Relaxed surfaces of K2CuC4O8N6H14 (P21/c)

Miller indices refer to the conventional cell with roughly a = 3.8 Å, b = 13.3 Å, c = 14.2 Å, beta = 101.6°. A slab's termination, or an adsorbate's site, needn't be the most stable one. Unless it was free, the lattice is the bulk crystal's, which may come from another functional.

A (100) slab (16 C, 4 Cu, 56 H, 8 K, 24 N and 32 O atoms, net moment 4 μB), relaxed in r2SCAN with the first 60 atoms held:
140
Lattice="13.1899 0 0 0 14.0598 0 0 0 23.7382" pbc="T T F"
H 5.246 0.043 10.322
H 1.349 7.073 10.322
H 4.447 4.752 10.378
C 9.553 6.066 10.358
H 2.148 11.782 10.378
C 10.231 13.096 10.358
N 7.127 4.42 10.615
N 12.657 11.45 10.615
O 5.856 0.719 10.693
H 6.425 3.702 10.75
O 0.739 7.749 10.693
H 0.17 10.732 10.75
N 9.427 4.762 10.804
N 10.358 11.792 10.804
C 8.315 3.932 10.899
C 11.47 10.962 10.899
H 5.285 1.458 10.984
H 10.302 4.316 11.032
H 1.31 8.488 10.984
H 9.483 11.346 11.032
K 1.232 3.956 11.134
K 5.363 10.986 11.134
O 8.552 2.735 11.247
O 11.233 9.765 11.247
H 11.139 1.087 11.532
O 4.229 2.813 11.513
H 8.646 8.117 11.532
O 2.366 9.843 11.513
H 10.027 2.133 11.828
H 9.758 9.163 11.828
H 3.432 2.376 11.91
H 3.163 9.406 11.91
O 10.824 1.696 12.225
H 4.544 3.422 12.207
O 8.961 8.726 12.225
H 2.051 10.452 12.207
O 1.957 1.774 12.491
O 4.638 8.804 12.491
K 7.827 0.553 12.604
K 11.958 7.583 12.604
H 3.707 0.193 12.706
H 2.888 7.223 12.706
C 1.72 0.577 12.84
H 11.88 3.051 12.754
C 4.875 7.607 12.84
H 7.905 10.081 12.754
N 3.763 6.777 12.934
N 2.832 13.807 12.934
H 13.02 0.807 12.988
O 12.451 3.79 13.046
H 6.764 7.837 12.988
O 7.334 10.82 13.046
N 0.532 0.089 13.123
N 6.063 7.119 13.123
H 11.841 4.466 13.416
C 3.636 5.473 13.381
H 8.743 6.787 13.36
H 7.944 11.496 13.416
C 2.958 12.503 13.381
H 11.042 13.817 13.36
H 11.01 1.962 7.592
H 8.775 8.992 7.592
O 10.474 2.293 8.319
O 9.311 9.323 8.319
H 10.999 3.042 8.675
H 8.786 10.072 8.675
H 12.93 4.378 8.781
H 6.855 11.408 8.781
O 1.825 2.672 8.857
O 4.77 9.702 8.857
K 7.897 1.509 9.037
K 11.887 8.539 9.037
H 3.624 1.155 9.088
H 2.971 8.185 9.088
C 1.637 1.477 9.175
C 4.958 8.507 9.175
N 2.769 0.657 9.272
O 12.154 4.255 9.341
N 3.826 7.687 9.272
O 7.631 11.285 9.341
N 0.458 0.93 9.443
H 12.933 1.642 9.354
N 6.137 7.96 9.443
H 6.852 8.672 9.354
H 11.042 0.588 9.602
H 11.766 5.136 9.565
H 8.743 7.618 9.602
H 8.019 12.166 9.565
C 3.661 6.382 9.735
C 2.934 13.412 9.735
O 2.461 5.982 9.858
O 4.134 13.012 9.858
N 4.727 5.663 10.019
N 1.868 12.693 10.019
Cu 6.587 6.205 10.062
N 8.475 6.773 10.102
Cu 0.008 13.235 10.062
N 11.31 13.803 10.102
O 10.757 6.463 10.191
O 9.028 13.493 10.191
O 2.433 5.076 13.548
O 4.162 12.106 13.548
N 4.715 4.766 13.636
N 1.88 11.796 13.636
Cu 6.603 5.334 13.676
N 8.463 5.876 13.72
Cu 13.182 12.364 13.676
N 11.321 12.906 13.72
O 10.729 5.557 13.88
O 9.056 12.587 13.88
C 9.529 5.157 14.004
C 10.256 12.187 14.004
H 4.447 3.921 14.136
H 2.148 10.951 14.136
H 1.424 6.403 14.174
H 5.171 13.433 14.174
N 7.053 3.579 14.295
N 12.732 10.609 14.295
O 5.559 0.254 14.397
H 6.338 2.867 14.384
O 1.036 7.284 14.397
H 0.257 9.897 14.384
N 9.364 3.852 14.466
N 10.421 10.882 14.466
C 8.232 3.032 14.563
H 10.219 3.354 14.65
C 11.552 10.062 14.563
H 9.566 10.384 14.65
K 1.302 3 14.701
K 5.293 10.03 14.701
O 8.42 1.837 14.881
O 11.365 8.867 14.881
H 6.335 0.131 14.957
H 0.26 7.161 14.957
H 4.404 1.467 15.063
H 2.191 8.497 15.063
O 3.879 2.216 15.419
O 2.716 9.246 15.419
H 4.415 2.547 16.146
H 2.18 9.577 16.146

A (100) slab with CO added as an adsorbate (17 C, 4 Cu, 56 H, 8 K, 24 N and 33 O atoms, net moment 4 μB), relaxed in r2SCAN with the first 78 atoms held:
142
Lattice="13.1899 0 0 0 14.0598 0 0 0 23.7382" pbc="T T F"
H 11.01 1.962 6.342
H 8.775 8.992 6.342
O 10.474 2.293 7.069
O 9.311 9.323 7.069
H 10.999 3.042 7.425
H 8.786 10.072 7.425
H 12.93 4.378 7.531
H 6.855 11.408 7.531
O 1.825 2.672 7.607
O 4.77 9.702 7.607
H 3.624 1.155 7.838
K 7.897 1.509 7.787
H 2.971 8.185 7.838
K 11.887 8.539 7.787
C 1.637 1.477 7.925
C 4.958 8.507 7.925
N 2.769 0.657 8.022
N 3.826 7.687 8.022
H 12.933 1.642 8.104
O 12.154 4.255 8.091
H 6.852 8.672 8.104
O 7.631 11.285 8.091
N 0.458 0.93 8.193
N 6.137 7.96 8.193
H 11.766 5.136 8.315
H 8.019 12.166 8.315
H 11.042 0.588 8.352
H 8.743 7.618 8.352
C 3.661 6.382 8.485
C 2.934 13.412 8.485
O 2.461 5.982 8.608
O 4.134 13.012 8.608
N 4.727 5.663 8.769
Cu 6.587 6.205 8.812
N 1.868 12.693 8.769
Cu 0.008 13.235 8.812
O 10.757 6.463 8.941
N 8.475 6.773 8.852
O 9.028 13.493 8.941
N 11.31 13.803 8.852
H 5.246 0.043 9.072
H 4.447 4.752 9.128
C 9.553 6.066 9.108
H 1.349 7.073 9.072
H 2.148 11.782 9.128
C 10.231 13.096 9.108
O 5.856 0.719 9.443
N 7.127 4.42 9.365
O 0.739 7.749 9.443
N 12.657 11.45 9.365
H 6.425 3.702 9.5
H 0.17 10.732 9.5
C 8.315 3.932 9.649
N 9.427 4.762 9.554
C 11.47 10.962 9.649
N 10.358 11.792 9.554
H 5.285 1.458 9.734
H 1.31 8.488 9.734
H 10.302 4.316 9.782
H 9.483 11.346 9.782
K 1.232 3.956 9.884
K 5.363 10.986 9.884
O 8.552 2.735 9.997
O 11.233 9.765 9.997
H 11.139 1.087 10.282
O 4.229 2.813 10.263
H 8.646 8.117 10.282
O 2.366 9.843 10.263
H 10.027 2.133 10.578
H 9.758 9.163 10.578
H 3.432 2.376 10.66
H 3.163 9.406 10.66
O 10.824 1.696 10.975
H 4.544 3.422 10.957
O 8.961 8.726 10.975
H 2.051 10.452 10.957
O 1.957 1.774 11.241
O 4.638 8.804 11.241
K 11.81 7.337 11.345
K 7.973 0.298 11.352
H 11.932 2.952 11.492
H 7.858 9.995 11.475
H 3.837 0.348 11.59
H 2.758 7.376 11.594
C 1.822 0.587 11.674
C 4.775 7.615 11.666
H 13.112 0.711 11.795
N 3.608 6.879 11.817
H 6.676 7.737 11.782
O 7.36 10.758 11.833
N 2.989 13.912 11.818
O 12.435 3.708 11.862
N 0.668 0.066 12.031
N 5.931 7.088 12.007
H 11.714 4.297 12.215
H 8.082 11.336 12.203
C 3.401 5.601 12.32
C 3.199 12.635 12.325
H 8.586 6.659 12.366
H 11.202 13.689 12.375
O 2.188 5.26 12.488
O 4.413 12.297 12.488
N 4.453 4.844 12.574
Cu 6.373 5.297 12.579
O 10.513 5.309 12.646
N 2.148 11.878 12.584
Cu 0.229 12.333 12.597
N 8.263 5.741 12.65
O 9.277 12.338 12.662
N 11.526 12.769 12.655
C 9.307 4.953 12.816
C 10.484 11.983 12.826
N 6.766 3.511 13.139
H 4.156 4.004 13.065
H 1.221 6.719 13.138
N 13.025 10.54 13.136
H 2.448 11.036 13.069
H 6.009 2.847 13.219
N 9.095 3.632 13.208
H 0.593 9.875 13.205
N 10.697 10.661 13.216
H 5.363 13.755 13.163
O 5.539 0.643 13.326
C 7.918 2.895 13.33
H 9.928 3.077 13.313
O 1.046 7.668 13.286
C 11.874 9.924 13.33
H 9.864 10.106 13.326
K 1.227 3.007 13.512
K 5.394 10.048 13.518
H 6.472 0.817 13.595
O 8.052 1.668 13.605
H 0.117 7.849 13.569
O 11.741 8.695 13.602
H 2.288 8.615 14.013
H 4.304 1.6 14.053
O 3.684 2.281 14.41
O 2.91 9.287 14.383
H 4.133 2.614 15.192
H 2.457 9.613 15.165
C 5.756 7.475 15.321
O 5.546 6.476 15.793

A (100) slab with CO added as an adsorbate (17 C, 4 Cu, 56 H, 8 K, 24 N and 33 O atoms, net moment 4 μB), relaxed in r2SCAN with the first 78 atoms held:
142
Lattice="13.1899 0 0 0 14.0598 0 0 0 23.7382" pbc="T T F"
H 11.01 1.962 6.342
H 8.775 8.992 6.342
O 10.474 2.293 7.069
O 9.311 9.323 7.069
H 10.999 3.042 7.425
H 8.786 10.072 7.425
H 12.93 4.378 7.531
H 6.855 11.408 7.531
O 1.825 2.672 7.607
O 4.77 9.702 7.607
H 3.624 1.155 7.838
K 7.897 1.509 7.787
H 2.971 8.185 7.838
K 11.887 8.539 7.787
C 1.637 1.477 7.925
C 4.958 8.507 7.925
N 2.769 0.657 8.022
N 3.826 7.687 8.022
H 12.933 1.642 8.104
O 12.154 4.255 8.091
H 6.852 8.672 8.104
O 7.631 11.285 8.091
N 0.458 0.93 8.193
N 6.137 7.96 8.193
H 11.766 5.136 8.315
H 8.019 12.166 8.315
H 11.042 0.588 8.352
H 8.743 7.618 8.352
C 3.661 6.382 8.485
C 2.934 13.412 8.485
O 2.461 5.982 8.608
O 4.134 13.012 8.608
N 4.727 5.663 8.769
Cu 6.587 6.205 8.812
N 1.868 12.693 8.769
Cu 0.008 13.235 8.812
O 10.757 6.463 8.941
N 8.475 6.773 8.852
O 9.028 13.493 8.941
N 11.31 13.803 8.852
H 5.246 0.043 9.072
H 4.447 4.752 9.128
C 9.553 6.066 9.108
H 1.349 7.073 9.072
H 2.148 11.782 9.128
C 10.231 13.096 9.108
O 5.856 0.719 9.443
N 7.127 4.42 9.365
O 0.739 7.749 9.443
N 12.657 11.45 9.365
H 6.425 3.702 9.5
H 0.17 10.732 9.5
C 8.315 3.932 9.649
N 9.427 4.762 9.554
C 11.47 10.962 9.649
N 10.358 11.792 9.554
H 5.285 1.458 9.734
H 1.31 8.488 9.734
H 10.302 4.316 9.782
H 9.483 11.346 9.782
K 1.232 3.956 9.884
K 5.363 10.986 9.884
O 8.552 2.735 9.997
O 11.233 9.765 9.997
H 11.139 1.087 10.282
O 4.229 2.813 10.263
H 8.646 8.117 10.282
O 2.366 9.843 10.263
H 10.027 2.133 10.578
H 9.758 9.163 10.578
H 3.432 2.376 10.66
H 3.163 9.406 10.66
O 10.824 1.696 10.975
H 4.544 3.422 10.957
O 8.961 8.726 10.975
H 2.051 10.452 10.957
O 1.957 1.774 11.241
O 4.638 8.804 11.241
K 7.972 0.309 11.347
K 11.812 7.325 11.346
H 11.932 2.958 11.479
H 7.852 9.98 11.501
H 3.835 0.35 11.604
H 2.758 7.379 11.594
C 1.817 0.58 11.653
H 13.104 0.697 11.741
C 4.774 7.617 11.674
O 12.433 3.718 11.843
N 3.607 6.882 11.822
H 6.674 7.74 11.792
N 2.985 13.907 11.813
O 7.347 10.733 11.873
N 0.658 0.047 11.97
N 5.928 7.096 12.03
H 11.709 4.298 12.207
H 8.067 11.325 12.224
C 3.397 5.605 12.329
C 3.19 12.63 12.317
H 8.586 6.657 12.376
H 11.196 13.695 12.382
O 2.183 5.267 12.493
O 4.402 12.289 12.491
N 4.448 4.849 12.587
Cu 6.368 5.305 12.603
O 10.51 5.301 12.65
N 2.137 11.872 12.565
Cu 0.217 12.326 12.574
N 8.262 5.738 12.654
O 9.268 12.343 12.654
N 11.517 12.776 12.666
C 9.303 4.948 12.819
C 10.473 11.987 12.824
H 4.15 4.008 13.074
H 0.576 9.858 13.15
N 13.01 10.526 13.085
H 2.431 11.033 13.06
H 5.369 13.748 13.146
H 5.998 2.857 13.247
N 6.759 3.517 13.162
N 9.088 3.626 13.207
H 1.229 6.726 13.161
N 10.685 10.664 13.211
O 5.543 0.638 13.29
C 7.909 2.895 13.338
H 9.92 3.067 13.309
O 1.049 7.672 13.324
C 11.86 9.92 13.308
H 9.851 10.112 13.325
K 1.21 3.014 13.518
K 5.355 10.035 13.517
H 6.472 0.822 13.572
O 8.04 1.665 13.607
H 0.114 7.843 13.59
O 11.723 8.695 13.591
H 4.3 1.581 14.019
H 2.271 8.648 14.055
O 3.676 2.251 14.388
O 2.879 9.341 14.407
H 4.114 2.559 15.186
H 2.401 9.708 15.156
O 0.3 0.691 15.255
C 0.401 13.627 15.316

A (100) slab with CO added as an adsorbate (17 C, 4 Cu, 56 H, 8 K, 24 N and 33 O atoms, net moment 4 μB), relaxed in r2SCAN with the first 78 atoms held:
142
Lattice="13.1899 0 0 0 14.0598 0 0 0 23.7382" pbc="T T F"
H 11.01 1.962 6.342
H 8.775 8.992 6.342
O 10.474 2.293 7.069
O 9.311 9.323 7.069
H 10.999 3.042 7.425
H 8.786 10.072 7.425
H 12.93 4.378 7.531
H 6.855 11.408 7.531
O 1.825 2.672 7.607
O 4.77 9.702 7.607
H 3.624 1.155 7.838
K 7.897 1.509 7.787
H 2.971 8.185 7.838
K 11.887 8.539 7.787
C 1.637 1.477 7.925
C 4.958 8.507 7.925
N 2.769 0.657 8.022
N 3.826 7.687 8.022
H 12.933 1.642 8.104
O 12.154 4.255 8.091
H 6.852 8.672 8.104
O 7.631 11.285 8.091
N 0.458 0.93 8.193
N 6.137 7.96 8.193
H 11.766 5.136 8.315
H 8.019 12.166 8.315
H 11.042 0.588 8.352
H 8.743 7.618 8.352
C 3.661 6.382 8.485
C 2.934 13.412 8.485
O 2.461 5.982 8.608
O 4.134 13.012 8.608
N 4.727 5.663 8.769
Cu 6.587 6.205 8.812
N 1.868 12.693 8.769
Cu 0.008 13.235 8.812
O 10.757 6.463 8.941
N 8.475 6.773 8.852
O 9.028 13.493 8.941
N 11.31 13.803 8.852
H 5.246 0.043 9.072
H 4.447 4.752 9.128
C 9.553 6.066 9.108
H 1.349 7.073 9.072
H 2.148 11.782 9.128
C 10.231 13.096 9.108
O 5.856 0.719 9.443
N 7.127 4.42 9.365
O 0.739 7.749 9.443
N 12.657 11.45 9.365
H 6.425 3.702 9.5
H 0.17 10.732 9.5
C 8.315 3.932 9.649
N 9.427 4.762 9.554
C 11.47 10.962 9.649
N 10.358 11.792 9.554
H 5.285 1.458 9.734
H 1.31 8.488 9.734
H 10.302 4.316 9.782
H 9.483 11.346 9.782
K 1.232 3.956 9.884
K 5.363 10.986 9.884
O 8.552 2.735 9.997
O 11.233 9.765 9.997
H 11.139 1.087 10.282
O 4.229 2.813 10.263
H 8.646 8.117 10.282
O 2.366 9.843 10.263
H 10.027 2.133 10.578
H 9.758 9.163 10.578
H 3.432 2.376 10.66
H 3.163 9.406 10.66
O 10.824 1.696 10.975
H 4.544 3.422 10.957
O 8.961 8.726 10.975
H 2.051 10.452 10.957
O 1.957 1.774 11.241
O 4.638 8.804 11.241
H 8.039 10.169 11.212
K 7.886 0.487 11.328
O 7.508 10.992 11.265
K 11.87 7.364 11.407
H 3.933 0.462 11.546
H 11.943 2.93 11.525
H 2.833 7.298 11.485
C 4.828 7.612 11.624
C 1.905 0.58 11.685
N 3.69 6.825 11.719
H 6.73 7.776 11.75
H 8.013 11.621 11.816
N 3.123 13.98 11.808
H 13.188 0.56 11.86
O 12.467 3.671 11.896
N 5.998 7.105 11.95
N 0.796 14.031 12.072
H 11.77 4.302 12.221
C 3.505 5.551 12.225
H 8.658 6.704 12.306
C 3.432 12.713 12.292
O 2.293 5.201 12.387
O 4.664 12.433 12.4
N 4.564 4.812 12.497
Cu 6.467 5.323 12.54
O 10.604 5.379 12.619
N 8.35 5.788 12.612
N 2.443 11.892 12.596
H 11.235 13.215 12.648
Cu 0.527 12.203 12.705
C 9.399 5.016 12.798
O 9.003 12.689 12.759
N 11.764 12.397 12.946
H 4.276 3.986 13.017
H 2.822 11.064 13.05
N 6.882 3.551 13.135
H 6.131 2.883 13.235
N 9.206 3.704 13.22
H 1.181 9.749 13.185
H 5.524 13.852 13.186
H 10.046 3.164 13.35
N 0.359 10.34 13.251
O 5.684 0.729 13.413
C 8.038 2.956 13.362
K 5.977 10.211 13.434
C 10.948 11.509 13.404
C 9.416 11.721 13.445
K 1.292 3.064 13.534
H 1.841 6.582 13.571
C 12.521 9.614 13.644
H 6.619 0.893 13.689
O 8.187 1.742 13.678
N 11.301 10.278 13.818
O 12.5 8.376 13.857
H 4.41 1.664 14.09
H 0.846 7.658 14.112
H 10.521 9.717 14.14
O 8.749 10.871 14.059
O 1.775 7.337 14.182
H 2.947 8.592 14.235
O 3.765 2.339 14.413
O 3.481 9.415 14.364
H 4.186 2.703 15.196
H 3.146 9.761 15.196

A (100) slab (16 C, 4 Cu, 56 H, 8 K, 24 N and 32 O atoms, net moment 4 μB), relaxed in r2SCAN with the first 78 atoms held:
140
Lattice="13.1899 0 0 0 14.0598 0 0 0 23.7382" pbc="T T F"
H 11.01 1.962 6.342
H 8.775 8.992 6.342
O 10.474 2.293 7.069
O 9.311 9.323 7.069
H 10.999 3.042 7.425
H 8.786 10.072 7.425
H 12.93 4.378 7.531
H 6.855 11.408 7.531
O 1.825 2.672 7.607
O 4.77 9.702 7.607
H 3.624 1.155 7.838
K 7.897 1.509 7.787
H 2.971 8.185 7.838
K 11.887 8.539 7.787
C 1.637 1.477 7.925
C 4.958 8.507 7.925
N 2.769 0.657 8.022
N 3.826 7.687 8.022
H 12.933 1.642 8.104
O 12.154 4.255 8.091
H 6.852 8.672 8.104
O 7.631 11.285 8.091
N 0.458 0.93 8.193
N 6.137 7.96 8.193
H 11.766 5.136 8.315
H 8.019 12.166 8.315
H 11.042 0.588 8.352
H 8.743 7.618 8.352
C 3.661 6.382 8.485
C 2.934 13.412 8.485
O 2.461 5.982 8.608
O 4.134 13.012 8.608
N 4.727 5.663 8.769
Cu 6.587 6.205 8.812
N 1.868 12.693 8.769
Cu 0.008 13.235 8.812
O 10.757 6.463 8.941
N 8.475 6.773 8.852
O 9.028 13.493 8.941
N 11.31 13.803 8.852
H 5.246 0.043 9.072
H 4.447 4.752 9.128
C 9.553 6.066 9.108
H 1.349 7.073 9.072
H 2.148 11.782 9.128
C 10.231 13.096 9.108
O 5.856 0.719 9.443
N 7.127 4.42 9.365
O 0.739 7.749 9.443
N 12.657 11.45 9.365
H 6.425 3.702 9.5
H 0.17 10.732 9.5
C 8.315 3.932 9.649
N 9.427 4.762 9.554
C 11.47 10.962 9.649
N 10.358 11.792 9.554
H 5.285 1.458 9.734
H 1.31 8.488 9.734
H 10.302 4.316 9.782
H 9.483 11.346 9.782
K 1.232 3.956 9.884
K 5.363 10.986 9.884
O 8.552 2.735 9.997
O 11.233 9.765 9.997
H 11.139 1.087 10.282
O 4.229 2.813 10.263
H 8.646 8.117 10.282
O 2.366 9.843 10.263
H 10.027 2.133 10.578
H 9.758 9.163 10.578
H 3.432 2.376 10.66
H 3.163 9.406 10.66
O 10.824 1.696 10.975
H 4.544 3.422 10.957
O 8.961 8.726 10.975
H 2.051 10.452 10.957
O 1.957 1.774 11.241
O 4.638 8.804 11.241
K 11.812 7.334 11.347
K 7.976 0.301 11.35
H 11.933 2.95 11.491
H 7.854 9.986 11.484
H 3.836 0.347 11.59
H 2.76 7.375 11.592
C 1.821 0.586 11.673
C 4.776 7.614 11.667
H 13.11 0.711 11.793
N 3.61 6.878 11.816
H 6.678 7.737 11.778
O 7.354 10.746 11.847
N 2.987 13.91 11.818
O 12.437 3.706 11.861
N 0.666 0.067 12.028
N 5.932 7.092 12.013
H 11.716 4.295 12.214
H 8.076 11.328 12.21
C 3.404 5.601 12.322
C 3.196 12.634 12.324
H 8.591 6.659 12.368
H 11.197 13.686 12.373
O 2.19 5.261 12.489
O 4.41 12.295 12.489
N 4.456 4.845 12.578
Cu 6.375 5.302 12.588
O 10.516 5.306 12.646
N 2.145 11.877 12.583
Cu 0.225 12.334 12.595
N 8.267 5.74 12.65
O 9.273 12.332 12.66
N 11.521 12.767 12.653
C 9.309 4.952 12.816
C 10.481 11.979 12.823
N 6.767 3.512 13.14
H 4.159 4.005 13.066
H 1.23 6.721 13.146
N 13.024 10.541 13.137
H 2.443 11.036 13.07
H 6.009 2.848 13.215
N 9.096 3.63 13.206
H 0.593 9.877 13.21
N 10.696 10.658 13.214
H 5.365 13.754 13.157
O 5.54 0.642 13.319
C 7.918 2.894 13.328
H 9.929 3.074 13.311
O 1.053 7.671 13.295
C 11.874 9.923 13.33
H 9.864 10.101 13.323
K 1.229 3.01 13.512
K 5.371 10.041 13.501
H 6.473 0.818 13.587
O 8.051 1.667 13.6
H 0.123 7.851 13.575
O 11.743 8.695 13.603
H 4.306 1.6 14.044
H 2.295 8.62 14.02
O 3.692 2.284 14.404
O 2.912 9.298 14.387
H 4.144 2.61 15.187
H 2.456 9.625 15.167

A (102) slab (32 C, 8 Cu, 112 H, 16 K, 48 N and 64 O atoms, net moment 8 μB), relaxed in r2SCAN:
280
Lattice="13.1899 0 0 0 17.4372 0 0 0 28.4026" pbc="T T F"
H 12.6 0.475 7.688
H 7.185 9.193 7.688
O 12.496 0.239 8.613
H 8.393 5.661 8.582
O 7.289 8.958 8.613
H 11.391 14.38 8.582
H 11.949 0.972 9.002
H 7.836 9.69 9.002
H 4.65 0.133 9.262
H 0.016 7.84 9.327
H 1.945 8.851 9.262
H 6.579 16.558 9.327
N 4.846 1.121 9.368
H 9.638 6.084 9.419
O 11.063 6.8 9.394
N 1.749 9.84 9.368
H 10.146 14.803 9.419
O 8.722 15.518 9.394
O 2.556 1.276 9.476
C 3.718 1.783 9.497
O 8.79 5.545 9.45
C 11.318 8.041 9.499
N 12.517 8.57 9.47
O 4.039 9.995 9.476
C 2.877 10.501 9.497
O 10.995 14.264 9.45
C 8.467 16.759 9.499
N 7.268 17.288 9.47
Cu 6.679 1.699 9.621
H 9.325 8.408 9.583
Cu 13.106 10.418 9.621
H 10.46 17.127 9.583
N 9.571 0.161 9.654
C 9.664 1.545 9.699
O 10.844 2.023 9.704
N 3.765 3.163 9.668
H 8.792 3.254 9.674
H 2.862 3.606 9.732
K 12.314 4.452 9.75
O 1.771 6.067 9.734
N 10.214 8.88 9.654
C 10.121 10.264 9.699
O 8.94 10.742 9.704
N 2.83 11.881 9.668
H 10.993 11.972 9.674
H 3.733 12.325 9.732
K 7.471 13.17 9.75
O 4.824 14.785 9.734
N 8.556 2.268 9.766
C 4.833 4.028 9.841
H 2.704 5.772 9.781
N 11.228 10.987 9.766
C 1.761 12.747 9.841
H 3.891 14.49 9.781
N 6.059 3.536 9.853
N 0.536 12.255 9.853
H 6.731 4.285 9.973
O 4.525 5.25 9.999
K 5.261 7.764 9.953
H 13.054 13.004 9.973
O 2.07 13.968 9.999
K 1.334 16.483 9.953
H 1.427 2.148 10.378
H 5.168 10.867 10.378
H 1.668 6.59 10.545
H 4.927 15.309 10.545
H 7.845 6.337 10.773
H 11.94 15.056 10.773
O 0.799 2.673 10.937
O 5.796 11.392 10.937
O 7.291 6.74 11.472
O 12.494 15.458 11.472
H 1.356 3.168 11.572
H 5.239 11.887 11.572
H 8.612 2.723 11.713
H 11.173 11.441 11.713
H 7.913 7.248 12.042
H 11.872 15.967 12.042
O 11.201 4.284 12.315
O 8.584 13.002 12.315
H 0.151 5.339 12.39
N 1.861 7.411 12.433
H 6.444 14.058 12.39
N 4.734 16.13 12.433
K 11.954 1.742 12.523
H 9.708 3.478 12.513
C 11.44 5.512 12.53
N 12.637 6.06 12.509
H 2.134 6.433 12.478
O 4.138 7.716 12.454
C 2.948 8.157 12.511
K 7.831 10.46 12.523
H 10.077 12.197 12.513
C 8.345 14.23 12.53
N 7.148 14.778 12.509
H 4.461 15.151 12.478
O 2.457 16.435 12.454
C 3.647 16.876 12.511
O 8.903 2.913 12.625
O 10.882 11.632 12.625
N 3.767 0.808 12.666
H 2.888 1.302 12.677
O 2.35 4.15 12.711
Cu 13.18 7.921 12.701
N 2.828 9.526 12.666
H 3.707 10.021 12.677
O 4.245 12.869 12.711
Cu 6.605 16.64 12.701
K 5.323 5.34 12.775
H 9.452 5.816 12.774
N 10.332 6.31 12.775
K 1.272 14.059 12.775
H 10.333 14.535 12.774
N 9.453 15.028 12.775
H 8.744 0.691 12.851
N 6.069 1.054 12.943
C 4.875 1.603 12.93
H 3.15 3.592 12.892
C 10.213 7.684 12.9
N 11.304 8.43 12.93
H 11.041 9.41 12.851
N 0.526 9.773 12.943
C 1.72 10.321 12.93
H 3.445 12.31 12.892
C 9.572 16.403 12.9
N 8.481 17.148 12.93
O 9.028 8.127 12.993
O 10.757 16.845 12.993
H 6.769 1.764 13.125
H 13.016 10.482 13.125
O 4.627 2.825 13.163
O 1.968 11.544 13.163
H 5.242 8.624 13.436
H 1.353 17.342 13.436
H 2.039 4.423 13.593
H 4.556 13.142 13.593
H 7.87 3.867 13.787
H 11.915 12.586 13.787
O 0.726 0.434 13.979
O 5.869 9.153 13.979
O 7.321 4.366 14.423
O 12.464 13.085 14.423
H 1.275 0.933 14.615
H 5.32 9.652 14.615
H 8.634 0.377 14.81
H 11.151 9.096 14.81
H 7.948 4.896 14.967
H 11.837 13.614 14.967
O 11.222 1.975 15.24
O 8.563 10.694 15.24
H 0.174 3.037 15.278
H 6.421 11.755 15.278
O 4.162 5.392 15.409
O 2.433 14.111 15.409
H 9.745 1.209 15.51
C 11.47 3.198 15.472
N 12.664 3.747 15.46
N 1.886 5.089 15.472
C 2.977 5.835 15.502
H 10.04 9.927 15.51
C 8.315 11.917 15.472
N 7.121 12.465 15.46
N 4.709 13.808 15.472
C 3.618 14.553 15.502
H 2.149 4.109 15.551
N 2.858 7.209 15.628
H 3.738 7.703 15.628
K 7.867 8.179 15.628
H 4.446 12.828 15.551
N 3.737 15.928 15.628
H 2.857 16.421 15.628
K 11.918 16.898 15.628
O 8.944 0.651 15.692
H 9.483 3.498 15.726
N 10.362 3.993 15.737
Cu 0.01 5.598 15.702
O 10.84 9.369 15.692
H 10.302 12.217 15.726
N 9.423 12.711 15.737
Cu 6.585 14.317 15.702
O 2.308 1.888 15.778
O 4.287 10.606 15.778
H 3.113 1.322 15.89
K 5.359 3.059 15.88
C 10.242 5.362 15.891
O 9.052 5.803 15.949
H 11.056 7.087 15.924
N 0.553 7.46 15.894
C 1.75 8.008 15.873
H 3.482 10.041 15.89
K 1.236 11.778 15.88
C 9.543 14.081 15.891
O 10.733 14.522 15.949
H 8.729 15.805 15.924
N 6.042 16.178 15.894
C 4.845 16.726 15.873
N 11.329 6.108 15.97
H 13.039 8.18 16.013
N 8.456 14.826 15.97
H 6.746 16.899 16.013
O 4.606 0.517 16.088
O 1.989 9.236 16.088
H 5.277 6.271 16.361
H 1.318 14.989 16.361
H 2.017 2.078 16.69
H 4.578 10.797 16.69
H 7.95 1.633 16.831
H 11.834 10.351 16.831
O 5.899 6.779 16.931
O 0.696 15.498 16.931
O 7.394 2.128 17.465
O 12.391 10.846 17.465
H 5.345 7.182 17.629
H 1.25 15.901 17.629
H 11.522 6.929 17.858
H 8.262 15.647 17.858
H 8.022 2.652 18.025
H 11.763 11.371 18.025
H 0.136 0.515 18.43
K 7.929 5.755 18.45
O 8.665 8.269 18.403
H 6.459 9.234 18.43
K 11.856 14.474 18.45
O 11.12 16.988 18.403
N 12.654 1.264 18.549
N 7.131 9.983 18.549
C 11.428 0.773 18.562
N 1.962 2.533 18.637
H 10.486 7.748 18.621
C 8.356 9.491 18.562
N 4.633 11.251 18.637
H 9.299 16.466 18.621
K 5.719 0.349 18.653
H 9.457 1.194 18.671
H 2.197 1.547 18.729
N 10.36 1.638 18.735
O 4.249 2.777 18.698
C 3.069 3.255 18.704
N 2.976 4.64 18.748
O 11.419 7.453 18.669
K 0.876 9.067 18.653
H 10.327 9.913 18.671
H 4.398 10.265 18.729
N 9.425 10.357 18.735
O 2.345 11.496 18.698
C 3.526 11.974 18.704
N 3.619 13.358 18.748
O 8.366 16.171 18.669
Cu 0.084 3.102 18.781
H 3.865 5.111 18.82
Cu 6.511 11.82 18.781
H 2.73 13.83 18.82
C 10.313 3.018 18.906
O 9.151 3.524 18.927
N 0.673 4.95 18.933
C 1.872 5.479 18.904
C 9.472 11.737 18.906
O 10.633 12.243 18.927
N 5.922 13.668 18.933
C 4.723 14.197 18.904
N 11.441 3.679 19.035
O 2.127 6.72 19.009
H 3.552 7.435 18.984
O 4.4 7.974 18.953
N 8.344 12.398 19.035
O 4.468 15.438 19.009
H 3.043 16.154 18.984
O 2.195 16.692 18.953
H 11.245 4.668 19.141
H 13.174 5.68 19.076
H 8.539 13.386 19.141
H 6.611 14.398 19.076
H 5.354 3.829 19.401
H 1.241 12.547 19.401
O 5.901 4.561 19.79
H 4.796 7.858 19.821
O 0.694 13.28 19.79
H 1.798 16.577 19.821
H 6.005 4.326 20.715
H 0.59 13.044 20.715
